Relaxed structures: Cr3GaTiSe8

One point defect at a time was put into Cr3GaTiSe8: Ti-on-Cr antisite; Se vacancy (next to 3 Cr); Se interstitial. The perfect cell has 26 atoms. Its lattice was held, and the atoms relaxed.

A neutral Ti-on-Cr antisite in Cr3GaTiSe8 (R3m), 26-atom cell, spin-polarized, relaxed in r2SCAN:
26
Lattice="3.7052 6.4175 0 3.7052 -6.4175 0 0 -4.2784 -11.9432" pbc="T T T"
Se 2.011 -3.124 -11.195
Se 5.427 -3.133 -11.2
Se 3.712 -0.18 -11.195
Se 3.719 -6.426 -11.139
Cr 3.72 -4.387 -9.727
Cr 1.774 -1.024 -9.722
Cr 5.659 -1.028 -9.727
Se 3.719 -2.147 -8.406
Se 3.717 -8.554 -8.325
Se 1.876 -5.361 -8.325
Se 5.561 -5.36 -8.325
Ti 3.719 -6.426 -7.17
Ga 3.753 -2.167 -5.981
Se 3.64 2.177 -5.268
Se 3.708 -4.473 -5.23
Se 1.726 -0.997 -5.241
Se 5.727 -0.975 -5.23
Cr 1.942 1.097 -3.751
Cr 3.726 4.187 -3.751
Ti 5.269 1.236 -3.708
Se 3.702 -6.415 -2.448
Se 5.567 -3.214 -2.379
Se 1.87 -3.165 -2.303
Se 3.676 -0.037 -2.303
Ti 3.686 2.15 -1.149
Ga 0.023 -0.013 -0.007

A neutral Ti-on-Cr antisite in Cr3GaTiSe8 (R3m), 26-atom cell, spin-polarized, relaxed in PBEsol:
26
Lattice="3.6467 6.3163 0 3.6467 -6.3163 0 0 -4.2109 -11.7146" pbc="T T T"
Se 1.997 -3.07 -10.969
Se 5.287 -3.053 -10.979
Se 3.657 -0.194 -10.969
Se 3.661 -6.325 -10.942
Cr 3.658 -4.332 -9.52
Cr 1.741 -1.005 -9.526
Cr 5.58 -1.002 -9.52
Se 3.66 -2.113 -8.264
Se 3.663 -8.472 -8.184
Se 1.809 -5.255 -8.164
Se 5.522 -5.253 -8.184
Ti 3.672 -6.331 -7.053
Ga 3.695 -2.133 -5.846
Se 3.56 2.155 -5.239
Se 3.677 -4.435 -5.108
Se 1.68 -0.97 -5.108
Se 5.679 -0.967 -5.108
Ti 5.168 1.227 -3.685
Cr 1.966 1.091 -3.649
Cr 3.685 4.068 -3.649
Se 3.654 -6.321 -2.444
Se 5.41 -3.123 -2.344
Se 1.875 -3.118 -2.237
Se 3.638 -0.064 -2.237
Ti 3.576 2.147 -1.142
Ga 7.289 0.003 -0.01

A neutral Se vacancy (next to 3 Cr) in Cr3GaTiSe8 (R3m), 26-atom cell, spin-polarized, relaxed in r2SCAN:
{"group": "R3m", "cell": {"a": 7.41, "c": 35.83}, "sites": [["Cr", "9b", 0.1695, 0.339, 0.8966], ["Cr", "9b", 0.1744, 0.3488, 0.3953], ["Ga", "3a", 0, 0, 0.0017], ["Ga", "3a", 0, 0, 0.4995], ["Se", "3a", 0, 0, 0.432], ["Se", "3a", 0, 0, 0.689], ["Se", "3a", 0, 0, 0.9342], ["Se", "9b", 0.0009, 0.5004, 0.4344], ["Se", "9b", 0.0023, 0.5011, 0.9332], ["Se", "9b", 0.1801, 0.3602, 0.5202], ["Se", "9b", 0.1813, 0.3626, 0.0208], ["Ti", "3a", 0, 0, 0.2991], ["Ti", "3a", 0, 0, 0.7997]]}

A neutral Se vacancy (next to 3 Cr) in Cr3GaTiSe8 (R3m), 26-atom cell, spin-polarized, relaxed in PBEsol:
{"group": "R3m", "cell": {"a": 7.293, "c": 35.144}, "sites": [["Cr", "9b", 0.171, 0.342, 0.8974], ["Cr", "9b", 0.1754, 0.3507, 0.3956], ["Ga", "3a", 0, 0, 0.0027], ["Ga", "3a", 0, 0, 0.5005], ["Se", "3a", 0, 0, 0.4318], ["Se", "3a", 0, 0, 0.6883], ["Se", "3a", 0, 0, 0.9329], ["Se", "9b", 0.1703, 0.3405, 0.2662], ["Se", "9b", 0.1704, 0.3409, 0.767], ["Se", "9b", 0.1835, 0.3671, 0.5208], ["Se", "9b", 0.1846, 0.3691, 0.0208], ["Ti", "3a", 0, 0, 0.2984], ["Ti", "3a", 0, 0, 0.7986]]}

A neutral Se interstitial in Cr3GaTiSe8 (R3m), 26-atom cell, spin-polarized, relaxed in r2SCAN:
27
Lattice="3.7052 6.4175 0 3.7052 -6.4175 0 0 -4.2784 -11.9432" pbc="T T T"
Ga 7.274 -4.199 -11.911
Se 1.881 -3.034 -11.237
Se 5.342 -2.943 -11.188
Se 3.69 -0.082 -11.188
Se 3.742 -6.238 -11.07
Cr 3.598 -4.162 -9.761
Cr 1.762 -0.983 -9.761
Cr 5.669 -0.847 -9.692
Se 3.628 -2.025 -8.391
Se 3.723 -8.315 -8.281
Se 1.934 -5.216 -8.281
Se 5.156 -4.1 -7.851
Se 2.595 0.335 -7.851
Ti 3.882 -6.157 -7.04
Ga 3.583 -2.051 -5.847
Se 5.606 -0.883 -5.213
Se 3.511 -4.363 -5.057
Se 1.545 -0.958 -5.057
Se 3.544 2.205 -5.071
Cr 5.297 1.171 -3.665
Cr 3.525 4.24 -3.665
Cr 1.783 1.188 -3.648
Se 3.535 -6.357 -2.373
Se 1.706 -3.135 -2.308
Se 5.403 -3.138 -2.265
Se 3.551 0.068 -2.265
Ti 3.577 2.223 -1.158

A neutral Se interstitial in Cr3GaTiSe8 (R3m), 26-atom cell, spin-polarized, relaxed in PBEsol:
27
Lattice="3.6467 6.3163 0 3.6467 -6.3163 0 0 -4.2109 -11.7146" pbc="T T T"
Ga 7.188 -4.116 -11.652
Se 1.913 -2.951 -10.994
Se 5.243 -2.874 -10.962
Se 3.644 -0.105 -10.962
Se 3.69 -6.136 -10.898
Cr 3.572 -4.126 -9.55
Cr 1.725 -0.926 -9.55
Cr 5.6 -0.822 -9.501
Se 3.59 -1.982 -8.283
Se 3.666 -8.265 -8.148
Se 1.834 -5.091 -8.148
Se 5.078 -4.005 -7.64
Se 2.582 0.318 -7.64
Ti 3.758 -6.096 -6.957
Ga 3.523 -2.021 -5.736
Se 5.557 -0.847 -5.115
Se 3.447 -4.341 -4.958
Se 1.476 -0.926 -4.958
Se 3.481 2.166 -4.995
Cr 1.755 1.169 -3.567
Cr 5.198 1.152 -3.578
Cr 3.462 4.16 -3.578
Se 3.477 -6.259 -2.339
Se 1.725 -3.059 -2.294
Se 5.266 -3.069 -2.23
Se 3.487 0.012 -2.23
Ti 3.525 2.191 -1.167
